Relaxed surfaces of Pt3IrTe7I8Cu8 (Cm)

Miller indices refer to the conventional cell with roughly a = 14.0 Å, b = 8.1 Å, c = 13.4 Å, beta = 90.0°. A slab's termination, or an adsorbate's site, needn't be the most stable one. Unless it was free, the lattice is the bulk crystal's, which may come from another functional.

A (001) slab (8 Cu, 8 I, 1 Ir, 3 Pt and 7 Te atoms), relaxed in r2SCAN with the first 11 atoms held:
27
Lattice="8.0712 0 0 4.0213 6.9982 0 0 0 24.4935" pbc="T T F"
Te 8.016 4.639 5.93
Te 2.046 1.184 6.018
Te 6.033 1.188 5.986
Te 4.036 4.639 5.986
Ir 6.163 3.566 7.197
Pt 10.009 3.549 7.265
Pt 8.064 6.91 7.265
Pt 12.091 6.997 7.334
Te 8.04 2.367 8.657
Te 6.058 5.792 8.657
Te 10.061 5.823 8.666
I 1.998 1.156 12.212
I 6.035 1.157 12.208
I 4.01 4.656 12.208
I 8.044 4.655 12.208
Cu 4.018 2.325 13.494
Cu 8.052 2.328 13.491
Cu 6.03 5.822 13.491
Cu 10.061 5.822 13.488
Cu 1.999 1.157 14.796
Cu 6.035 1.157 14.794
Cu 4.01 4.656 14.794
Cu 8.045 4.656 14.795
I 4.018 2.325 16.081
I 8.053 2.325 16.081
I 6.028 5.824 16.081
I 10.064 5.824 16.079

A (001) slab with H added as an adsorbate (8 Cu, 1 H, 8 I, 1 Ir, 3 Pt and 7 Te atoms), relaxed in r2SCAN with the first 16 atoms held:
28
Lattice="8.0712 0 0 4.0213 6.9982 0 0 0 24.4935" pbc="T T F"
I 4.018 2.325 5.913
I 8.053 2.325 5.912
I 6.028 5.824 5.912
I 10.064 5.824 5.915
Cu 1.999 1.157 7.197
Cu 6.035 1.157 7.2
Cu 4.01 4.656 7.2
Cu 8.045 4.656 7.199
Cu 4.018 2.325 8.499
Cu 8.052 2.328 8.502
Cu 6.03 5.822 8.502
Cu 10.061 5.822 8.506
I 1.998 1.156 9.782
I 6.035 1.157 9.786
I 4.01 4.656 9.786
I 8.044 4.655 9.786
Te 8.022 2.35 13.345
Te 10.064 5.854 13.343
Te 6.062 5.791 13.366
H 3.125 2.891 13.698
Pt 2.026 3.504 14.665
Pt 8.07 6.918 14.746
Pt 4.025 6.991 14.69
Ir 6.161 3.54 14.803
Te 2.047 1.173 16.004
Te 6.039 1.177 16.035
Te 4.068 4.632 16.036
Te 8.06 4.617 16.067

A (001) slab with H added as an adsorbate (8 Cu, 1 H, 8 I, 1 Ir, 3 Pt and 7 Te atoms), relaxed in r2SCAN with the first 16 atoms held:
28
Lattice="8.0712 0 0 4.0213 6.9982 0 0 0 24.4935" pbc="T T F"
I 4.018 2.325 5.913
I 8.053 2.325 5.912
I 6.028 5.824 5.912
I 10.064 5.824 5.915
Cu 1.999 1.157 7.197
Cu 6.035 1.157 7.2
Cu 4.01 4.656 7.2
Cu 8.045 4.656 7.199
Cu 4.018 2.325 8.499
Cu 8.052 2.328 8.502
Cu 6.03 5.822 8.502
Cu 10.061 5.822 8.506
I 1.998 1.156 9.782
I 6.035 1.157 9.786
I 4.01 4.656 9.786
I 8.044 4.655 9.786
Te 8.045 2.333 13.3
Te 6.031 5.813 13.3
Te 10.034 5.807 13.318
H 5.062 2.929 13.671
Pt 12.054 6.976 14.647
Ir 6.109 3.535 14.735
Pt 9.994 3.512 14.688
Pt 8.025 6.915 14.688
Te 2.007 1.162 15.955
Te 5.994 1.181 15.978
Te 4.01 4.609 15.978
Te 8.056 4.662 16.044

A (001) slab with S added as an adsorbate (8 Cu, 8 I, 1 Ir, 3 Pt, 1 S and 7 Te atoms), relaxed in r2SCAN with the first 16 atoms held:
28
Lattice="8.0712 0 0 4.0213 6.9982 0 0 0 24.4935" pbc="T T F"
I 4.018 2.325 5.913
I 8.053 2.325 5.912
I 6.028 5.824 5.912
I 10.064 5.824 5.915
Cu 1.999 1.157 7.197
Cu 6.035 1.157 7.2
Cu 4.01 4.656 7.2
Cu 8.045 4.656 7.199
Cu 4.018 2.325 8.499
Cu 8.052 2.328 8.502
Cu 6.03 5.822 8.502
Cu 10.061 5.822 8.506
I 1.998 1.156 9.782
I 6.035 1.157 9.786
I 4.01 4.656 9.786
I 8.044 4.655 9.786
Te 7.998 2.365 13.321
Te 6.039 5.764 13.328
Te 10.003 5.803 13.296
Pt 3.999 0.107 14.392
Pt 12.05 6.988 14.594
Pt 9.964 3.528 14.679
Ir 6.087 3.53 14.762
Te 2.08 1.149 15.795
Te 5.908 1.148 15.829
Te 3.974 4.635 15.91
Te 7.935 4.337 16.287
S 7.932 3.079 18.161

A (001) slab with S added as an adsorbate (8 Cu, 8 I, 1 Ir, 3 Pt, 1 S and 7 Te atoms), relaxed in r2SCAN with the first 16 atoms held:
28
Lattice="8.0712 0 0 4.0213 6.9982 0 0 0 24.4935" pbc="T T F"
I 4.018 2.325 5.913
I 8.053 2.325 5.912
I 6.028 5.824 5.912
I 10.064 5.824 5.915
Cu 1.999 1.157 7.197
Cu 6.035 1.157 7.2
Cu 4.01 4.656 7.2
Cu 8.045 4.656 7.199
Cu 4.018 2.325 8.499
Cu 8.052 2.328 8.502
Cu 6.03 5.822 8.502
Cu 10.061 5.822 8.506
I 1.998 1.156 9.782
I 6.035 1.157 9.786
I 4.01 4.656 9.786
I 8.044 4.655 9.786
Te 7.998 2.345 13.319
Te 6.018 5.766 13.319
Te 9.98 5.776 13.324
Pt 10.019 3.456 14.636
Pt 7.988 6.965 14.636
Pt 12.035 6.965 14.617
Ir 6.077 3.517 14.747
Te 1.996 1.155 15.882
Te 5.95 1.157 15.89
Te 3.967 4.583 15.89
Te 7.866 4.552 16.187
S 7.284 4.216 18.342
